Relaxed structures from a DFT study of Mn on Ga's site next to interstitial H in GaN (P63mc)

They can include metastable forms, forms that only their symmetry keeps from distorting, and reference structures, such as a clean host or a free molecule. Many lattices were held, and may come from another functional. Learned potentials proposed many of the starting structures, and made any amorphous part.

A supercell with the defect (35 Ga, 1 H, 1 Mn and 36 N atoms, net moment 5 μB), relaxed in r2SCAN:
73
Lattice="-7.9599 2.7574 5.1846 7.9599 -2.7574 5.1846 4.7759 8.2721 5.1846" pbc="T T T"
N 0.01 1.842 1.953
Ga -1.576 0.92 2.593
Ga 1.595 0.975 2.646
N 6.375 -1.841 4.542
N -1.566 0.922 4.539
N 4.781 0.919 4.534
N -3.183 3.672 4.549
N -0.003 3.684 4.536
N 3.172 3.658 4.541
N 1.597 0.923 4.588
Ga 4.797 -0.912 5.178
Ga -3.171 1.828 5.181
Ga 3.2 1.838 5.181
Ga -0.003 1.853 5.18
Ga 6.362 1.851 5.182
Ga -1.595 4.596 5.179
Ga 1.592 4.592 5.178
Ga 4.758 4.596 5.18
Ga 3.167 7.346 5.181
H 6.368 7.351 6.369
N 4.808 -0.908 7.118
N -3.185 1.835 7.141
N 3.212 1.849 7.121
N 6.365 1.844 7.134
N -0.02 1.86 7.121
N -4.778 4.589 7.137
N -1.597 4.599 7.131
N 1.593 4.585 7.132
N 4.772 4.604 7.137
N 7.955 4.597 7.138
N -0.001 7.322 7.121
N 3.18 7.351 7.142
N 6.367 7.352 7.387
Ga 1.594 1.005 7.732
Ga 0.078 9.148 7.731
Ga -1.586 0.921 7.777
Ga 4.783 0.919 7.783
Ga 7.957 0.929 7.77
Ga -3.182 3.676 7.77
Ga -0.008 3.69 7.782
Ga 3.186 3.678 7.779
Ga 6.362 3.68 7.77
Ga 9.542 3.669 7.777
Ga -4.78 6.427 7.779
Ga -1.597 6.433 7.783
Ga 1.589 6.419 7.778
Ga 4.725 6.408 7.831
Ga 8.01 6.404 7.83
N 1.593 1.068 9.671
N -0.016 3.699 9.731
N 3.196 3.686 9.725
N 6.36 3.675 9.719
N 9.528 3.673 9.725
N -1.601 6.444 9.732
N 1.599 6.408 9.725
N -3.318 9.122 9.671
N 0.133 9.115 9.671
Mn -1.592 10.109 9.665
N 4.772 6.435 9.773
N 7.968 6.43 9.774
Ga 3.185 1.846 10.364
Ga 0.002 1.853 10.363
Ga 1.596 4.583 10.364
Ga 4.775 4.585 10.366
Ga 7.949 4.575 10.365
Ga 0.009 7.344 10.363
Ga 3.164 7.36 10.36
Ga 6.368 7.353 10.4
N 1.594 4.592 12.318
N 4.771 4.568 12.305
N 3.152 7.365 12.302
N 6.369 7.352 12.39
Ga 4.699 6.394 12.916

A supercell with the defect (35 Ga, 1 H, 1 Mn and 36 N atoms, net moment 5 μB), relaxed in HSE06:
73
Lattice="-7.9599 2.7574 5.1846 7.9599 -2.7574 5.1846 4.7759 8.2721 5.1846" pbc="T T T"
N 0.011 1.841 1.954
Ga -1.576 0.92 2.591
Ga 1.596 0.978 2.651
N 6.375 -1.842 4.542
N -1.565 0.921 4.538
N 4.781 0.92 4.535
N -3.184 3.672 4.549
N -0.005 3.682 4.536
N 3.171 3.658 4.541
N 1.598 0.925 4.592
Ga 4.797 -0.912 5.177
Ga -3.171 1.827 5.179
Ga 3.201 1.84 5.181
Ga -0.005 1.852 5.18
Ga 6.362 1.851 5.181
Ga -1.596 4.595 5.178
Ga 1.59 4.591 5.177
Ga 4.757 4.597 5.178
Ga 3.166 7.343 5.178
H 6.371 7.356 6.385
N 4.81 -0.908 7.118
N -3.186 1.834 7.142
N 6.366 1.844 7.134
N -0.021 1.86 7.12
N 3.213 1.852 7.121
N -4.779 4.59 7.138
N -1.598 4.599 7.132
N 1.593 4.585 7.132
N 4.774 4.606 7.138
N 7.955 4.598 7.139
N -0.001 7.32 7.12
N 3.181 7.35 7.142
N 6.369 7.354 7.396
Ga 1.595 1.01 7.729
Ga 0.083 9.145 7.728
Ga -1.586 0.92 7.776
Ga 4.783 0.92 7.782
Ga 7.956 0.928 7.77
Ga -3.182 3.676 7.769
Ga -0.009 3.69 7.781
Ga 3.188 3.68 7.777
Ga 6.363 3.68 7.77
Ga 9.541 3.668 7.776
Ga -4.779 6.427 7.778
Ga -1.597 6.432 7.782
Ga 1.589 6.417 7.777
Ga 4.726 6.409 7.834
Ga 8.011 6.403 7.835
N 1.592 1.079 9.666
N -0.018 3.7 9.731
N 3.197 3.689 9.725
N 6.359 3.675 9.719
N 9.526 3.671 9.725
N -1.601 6.445 9.733
N 1.599 6.407 9.725
N -3.326 9.118 9.666
N 0.141 9.109 9.666
Mn -1.591 10.109 9.664
N 4.773 6.435 9.776
N 7.968 6.429 9.777
Ga 3.184 1.849 10.362
Ga 0.003 1.854 10.361
Ga 1.595 4.583 10.363
Ga 4.775 4.585 10.365
Ga 7.948 4.573 10.365
Ga 0.01 7.344 10.361
Ga 3.164 7.359 10.359
Ga 6.369 7.354 10.403
N 1.593 4.591 12.319
N 4.771 4.568 12.305
N 3.152 7.364 12.301
N 6.369 7.353 12.393
Ga 4.696 6.392 12.913

A supercell with the defect (35 Ga, 1 H, 1 Mn and 36 N atoms, net moment 5 μB), relaxed in PBEsol:
73
Lattice="-7.9599 2.7574 5.1846 7.9599 -2.7574 5.1846 4.7759 8.2721 5.1846" pbc="T T T"
N 0.009 1.842 1.955
Ga -1.576 0.92 2.594
Ga 1.595 0.972 2.644
N 6.375 -1.841 4.544
N -1.568 0.922 4.54
N 4.781 0.92 4.536
N -3.183 3.673 4.55
N -0.003 3.683 4.538
N 3.174 3.66 4.542
N 1.597 0.925 4.587
Ga 4.796 -0.913 5.179
Ga -3.175 1.829 5.182
Ga 3.2 1.839 5.182
Ga 6.362 1.849 5.184
Ga -0.004 1.852 5.182
Ga -1.595 4.596 5.182
Ga 1.592 4.592 5.179
Ga 4.761 4.599 5.181
Ga 3.171 7.347 5.182
H 6.369 7.355 6.342
N 4.808 -0.908 7.12
N -3.185 1.835 7.141
N 3.212 1.85 7.123
N 6.365 1.843 7.136
N -0.02 1.859 7.123
N -4.778 4.59 7.139
N -1.597 4.6 7.133
N 1.593 4.586 7.133
N 4.772 4.604 7.138
N 7.955 4.597 7.139
N -0.001 7.322 7.123
N 3.18 7.351 7.142
N 6.368 7.353 7.377
Ga 1.594 1.006 7.734
Ga 0.079 9.148 7.732
Ga -1.587 0.921 7.779
Ga 4.783 0.92 7.785
Ga 7.957 0.928 7.772
Ga -3.182 3.676 7.771
Ga -0.008 3.691 7.784
Ga 3.187 3.679 7.78
Ga 6.363 3.68 7.772
Ga 9.541 3.67 7.778
Ga -4.78 6.427 7.78
Ga -1.597 6.433 7.785
Ga 1.591 6.419 7.779
Ga 4.73 6.411 7.828
Ga 8.006 6.407 7.827
Mn -1.592 10.107 9.619
N 1.593 1.05 9.678
N -0.015 3.696 9.732
N 3.195 3.684 9.726
N 6.36 3.675 9.72
N 9.531 3.673 9.727
N -1.6 6.443 9.734
N 1.597 6.41 9.726
N -3.303 9.13 9.677
N 0.119 9.123 9.678
N 4.771 6.434 9.772
N 7.969 6.43 9.773
Ga 0.003 1.849 10.365
Ga 3.184 1.841 10.366
Ga 1.595 4.583 10.366
Ga 4.774 4.584 10.366
Ga 7.95 4.575 10.366
Ga 0.006 7.346 10.365
Ga 3.164 7.359 10.361
Ga 6.368 7.353 10.395
N 1.593 4.592 12.32
N 4.771 4.569 12.307
N 3.153 7.365 12.304
N 6.369 7.352 12.386
Ga 4.699 6.394 12.916

A supercell with the defect (35 Ga, 1 H, 1 Mn and 36 N atoms, net moment 5 μB), relaxed in RPBE:
73
Lattice="-7.9599 2.7574 5.1846 7.9599 -2.7574 5.1846 4.7759 8.2721 5.1846" pbc="T T T"
N 0.008 1.842 1.954
Ga -1.577 0.92 2.595
Ga 1.595 0.973 2.64
N 6.374 -1.841 4.543
N -1.567 0.923 4.54
N 4.781 0.92 4.535
N -0.003 3.684 4.537
N 3.174 3.659 4.542
N 1.597 0.923 4.585
N -3.182 3.672 4.55
Ga 4.795 -0.912 5.177
Ga -3.172 1.83 5.184
Ga 3.2 1.838 5.181
Ga 6.362 1.85 5.184
Ga -0.003 1.852 5.18
Ga -1.594 4.597 5.181
Ga 1.592 4.593 5.179
Ga 4.761 4.597 5.182
Ga 3.169 7.348 5.183
H 6.368 7.356 6.342
N 4.807 -0.908 7.119
N -3.184 1.836 7.142
N 3.212 1.849 7.123
N 6.365 1.843 7.136
N -0.02 1.859 7.122
N -4.777 4.59 7.138
N -1.597 4.6 7.133
N 1.593 4.585 7.132
N 4.773 4.603 7.138
N 7.954 4.596 7.138
N -0.002 7.322 7.122
N 3.179 7.352 7.142
N 6.367 7.353 7.367
Ga 1.594 1.004 7.735
Ga 0.078 9.148 7.733
Ga -1.586 0.92 7.779
Ga 4.783 0.919 7.785
Ga 7.956 0.929 7.772
Ga -3.181 3.677 7.771
Ga -0.008 3.69 7.784
Ga 3.187 3.678 7.78
Ga 6.362 3.68 7.772
Ga 9.542 3.669 7.778
Ga -4.779 6.428 7.78
Ga -1.597 6.434 7.785
Ga 1.59 6.419 7.779
Ga 4.728 6.41 7.824
Ga 8.007 6.406 7.824
Mn -1.591 10.106 9.643
N 1.592 1.054 9.683
N -0.016 3.697 9.733
N 3.196 3.684 9.726
N 6.36 3.675 9.72
N 9.53 3.674 9.727
N -1.601 6.443 9.734
N 1.597 6.408 9.726
N -3.308 9.129 9.681
N 0.124 9.12 9.681
N 4.773 6.436 9.769
N 7.967 6.431 9.77
Ga 0.001 1.849 10.366
Ga 3.186 1.842 10.367
Ga 1.595 4.581 10.365
Ga 4.774 4.586 10.365
Ga 7.949 4.577 10.365
Ga 0.006 7.343 10.365
Ga 3.164 7.36 10.359
Ga 6.368 7.353 10.396
N 1.594 4.591 12.319
N 4.772 4.569 12.306
N 3.152 7.365 12.302
N 6.369 7.352 12.385
Ga 4.7 6.395 12.917
